Relaxed surfaces of HfW2O8 (P-3m1)

Miller indices refer to the conventional cell with roughly a = 5.9 Å, c = 6.1 Å. A slab's termination, or an adsorbate's site, needn't be the most stable one. Unless it was free, the lattice is the bulk crystal's, which may come from another functional.

A (0001) slab (2 Hf, 16 O and 4 W atoms), relaxed in r2SCAN+rVV10:
22
Lattice="5.9031 0 0 -2.9515 5.1122 0 0 0 27.9947" pbc="T T F"
O 2.952 1.704 7.694
W 2.952 1.704 9.39
O 1.469 0.848 9.961
O 4.434 0.848 9.961
O 2.952 3.416 9.961
Hf 0 0 11.122
O 0 1.71 12.287
O -1.47 4.257 12.287
O 1.47 4.257 12.287
W 0 3.408 12.869
O 2.952 1.704 13.403
O 0 3.408 14.591
W 2.952 1.704 15.126
O 1.481 0.855 15.707
O 4.422 0.855 15.707
O 2.952 3.402 15.707
Hf 0 0 16.873
O 0 1.696 18.034
O -1.483 4.264 18.034
O 1.483 4.264 18.034
W 0 3.408 18.605
O 0 3.408 20.301

A (0001) slab (3 Hf, 24 O and 6 W atoms), relaxed in r2SCAN+rVV10 with the first 13 atoms held:
33
Lattice="5.9031 0 0 -2.9515 5.1122 0 0 0 33.9867" pbc="T T F"
O 2.952 1.704 13.492
O 0 3.408 14.503
W 2.952 1.704 15.228
O 1.472 0.85 15.815
O 4.431 0.85 15.815
O 2.952 3.412 15.815
Hf 0 0 16.993
O 0 1.7 18.172
O -1.479 4.262 18.172
O 1.479 4.262 18.172
W 0 3.408 18.759
O 2.952 1.704 19.484
O 0 3.408 20.495
O 2.952 1.704 7.601
W 2.952 1.704 9.298
O 1.47 0.848 9.872
O 4.433 0.848 9.872
O 2.952 3.415 9.872
Hf 0 0 11.034
O 0 1.711 12.197
O -1.47 4.257 12.197
O 1.47 4.257 12.197
W 0 3.408 12.783
W 2.952 1.704 21.204
O 1.482 0.855 21.789
O 4.421 0.855 21.789
O 2.952 3.401 21.789
Hf 0 0 22.952
O 0 1.697 24.115
O -1.482 4.264 24.115
O 1.482 4.264 24.115
W 0 3.408 24.689
O 0 3.408 26.385
